Relaxed structures: Mo3Se3I

One point defect at a time was put into Mo3Se3I: I-on-Mo antisite; I vacancy; Mo interstitial. The perfect cell has 28 atoms. Its lattice was held, and the atoms relaxed.

Mo3Se3I (R-3), relaxed in r2SCAN:
{"group": "R-3", "cell": {"a": 10.207, "c": 10.831}, "sites": [["I", "6c", 0, 0, 0.1854], ["Mo", "18f", 0.0125, 0.1583, 0.4008], ["Se", "18f", 0.0275, 0.3902, 0.2637]]}

Mo3Se3I (R-3), relaxed in PBEsol:
{"group": "R-3", "cell": {"a": 9.894, "c": 10.756}, "sites": [["I", "6c", 0, 0, 0.1869], ["Mo", "18f", 0.0176, 0.1661, 0.3979], ["Se", "18f", 0.017, 0.3879, 0.2598]]}

A neutral I-on-Mo antisite in Mo3Se3I (R-3), 28-atom cell, relaxed in r2SCAN:
28
Lattice="5.1034 -2.9465 7.2207 -5.1034 -2.9465 7.2207 0 -5.8929 -7.2207" pbc="T T T"
I 0.054 -6.118 -5.429
Mo 1.535 -5.966 -2.982
Mo -0.925 -7.117 -2.914
I -0.697 -4.445 -2.611
Se 2.992 -6.144 -0.911
Se -1.689 -8.301 -0.8
Mo 0.683 -7.246 -0.794
Mo 1.013 -4.555 -0.683
Mo -1.618 -5.778 -0.588
Se -1.112 -3.192 0.103
I 0.097 -5.992 1.601
Se 3.353 -5.346 2.593
Se -1.31 -9.05 2.755
Se -2.255 -3.202 3.035
Se -3.034 -6.316 4.307
Se 1.222 -2.64 4.31
Se 1.835 -8.822 4.522
I 0.183 -5.8 5.566
Mo -0.855 -7.108 7.803
Se -2.923 -5.553 7.83
Mo -0.645 -4.451 7.87
Se 1.207 -8.637 7.969
Mo 1.541 -5.983 7.978
Se 1.697 -3.381 8.028
Mo -1.582 -5.782 9.963
Mo 0.647 -7.375 10.058
Mo 0.784 -4.623 10.11
I -0.198 -6.08 12.4

A neutral I-on-Mo antisite in Mo3Se3I (R-3), 28-atom cell, relaxed in PBEsol:
28
Lattice="4.9468 -2.856 7.1708 -4.9468 -2.856 7.1708 0 -5.7121 -7.1708" pbc="T T T"
I 0.086 -6.001 -5.403
Mo 1.559 -5.817 -2.99
Mo -0.967 -6.998 -2.924
I -0.698 -4.423 -2.762
Se 2.963 -6.019 -0.898
Se -1.725 -8.072 -0.789
Mo 0.656 -7.068 -0.774
Mo 1.014 -4.374 -0.723
Mo -1.621 -5.555 -0.613
Se -1.015 -2.938 -0.122
I 0.081 -5.747 1.543
Se 3.119 -5.137 2.624
Se -1.197 -8.651 2.717
Se -2.079 -3.211 2.921
Se -2.893 -6.072 4.315
Se 1.16 -2.658 4.308
Se 1.567 -8.554 4.737
I 0.159 -5.639 5.57
Mo -0.884 -6.934 7.771
Se -2.862 -5.316 7.815
Mo -0.6 -4.251 7.813
Mo 1.561 -5.831 7.905
Se 1.149 -8.443 7.989
Se 1.764 -3.261 7.982
Mo 0.602 -7.14 10.034
Mo -1.582 -5.515 9.966
Mo 0.855 -4.438 10.06
I -0.172 -5.874 12.319

A neutral I vacancy in Mo3Se3I (R-3), 28-atom cell, relaxed in r2SCAN:
{"group": "R3", "cell": {"a": 10.207, "c": 21.662}, "sites": [["I", "3a", 0, 0, 0.4078], ["I", "3a", 0, 0, 0.5922], ["I", "3a", 0, 0, 0.9072], ["Mo", "9b", 0.0104, 0.1566, 0.7991], ["Mo", "9b", 0.0136, 0.1575, 0.3005], ["Mo", "9b", 0.157, 0.1439, 0.7], ["Mo", "9b", 0.163, 0.1471, 0.2027], ["Se", "9b", 0.0243, 0.3895, 0.3684], ["Se", "9b", 0.0299, 0.3017, 0.1983], ["Se", "9b", 0.0515, 0.6903, 0.465], ["Se", "9b", 0.0572, 0.6974, 0.9659]]}

A neutral I vacancy in Mo3Se3I (R-3), 28-atom cell, relaxed in PBEsol:
{"group": "R3", "cell": {"a": 9.894, "c": 21.512}, "sites": [["I", "3a", 0, 0, 0.4064], ["I", "3a", 0, 0, 0.5933], ["I", "3a", 0, 0, 0.9063], ["Mo", "9b", 0.0156, 0.1642, 0.8005], ["Mo", "9b", 0.0177, 0.166, 0.3012], ["Mo", "9b", 0.1661, 0.1462, 0.6989], ["Mo", "9b", 0.1661, 0.1468, 0.2007], ["Se", "9b", 0.0131, 0.3883, 0.3702], ["Se", "9b", 0.0192, 0.391, 0.8678], ["Se", "9b", 0.0505, 0.7001, 0.4637], ["Se", "9b", 0.0539, 0.7038, 0.9637]]}

A neutral Mo interstitial in Mo3Se3I (R-3), 28-atom cell, relaxed in r2SCAN:
29
Lattice="5.1034 -2.9465 7.2207 -5.1034 -2.9465 7.2207 0 -5.8929 -7.2207" pbc="T T T"
I -0.022 -5.866 -5.219
Mo -0.861 -7.141 -2.89
Mo 1.548 -6.009 -2.891
Mo -0.724 -4.474 -2.91
Se 2.959 -6.15 -0.785
Mo -1.598 -5.741 -0.764
Se -1.358 -3.165 -0.809
Se -1.72 -8.337 -0.728
Mo 0.664 -7.269 -0.729
Mo 0.822 -4.594 -0.742
Se 1.905 -2.719 0.922
I -0.067 -5.875 1.57
Se 3.384 -5.38 2.773
Se -2.13 -3.206 2.836
Se -1.214 -9.043 2.927
Se -3.384 -6.413 4.272
Se 2.096 -8.548 4.355
Se 1.288 -2.716 4.402
I -0.006 -5.972 5.506
Mo -2.444 -4.826 6.001
Mo -0.98 -7.11 7.846
Se 1.151 -8.566 7.934
Mo 1.472 -5.962 7.946
Mo -0.698 -4.387 8.002
Se 1.662 -3.388 8.054
Mo 0.641 -7.279 10.059
Mo -1.517 -5.749 10.128
Mo 0.892 -4.621 10.172
I 0.112 -5.964 12.513

A neutral Mo interstitial in Mo3Se3I (R-3), 28-atom cell, relaxed in PBEsol:
29
Lattice="4.9468 -2.856 7.1708 -4.9468 -2.856 7.1708 0 -5.7121 -7.1708" pbc="T T T"
I -0.038 -5.708 -5.162
Mo -0.896 -6.959 -2.868
Mo 1.539 -5.88 -2.902
Mo -0.709 -4.28 -2.92
Se 2.937 -6.032 -0.822
Se -1.275 -2.972 -0.83
Se -1.731 -8.047 -0.699
Mo 0.656 -7.097 -0.696
Mo -1.584 -5.518 -0.728
Mo 0.866 -4.4 -0.726
Se 1.789 -2.596 0.953
I -0.04 -5.68 1.538
Se 3.192 -5.231 2.734
Se -2.008 -3.178 2.792
Se -1.145 -8.685 2.875
Se -3.226 -6.249 4.215
Se 1.973 -8.215 4.357
Se 1.2 -2.734 4.406
I 0.011 -5.782 5.498
Mo -2.432 -4.674 5.95
Mo -1.001 -6.909 7.774
Se 1.088 -8.383 7.895
Mo 1.481 -5.806 7.878
Mo -0.653 -4.207 7.924
Se 1.715 -3.266 8.018
Mo 0.619 -7.115 10.016
Mo -1.527 -5.543 10.073
Mo 0.911 -4.45 10.116
I 0.102 -5.762 12.402
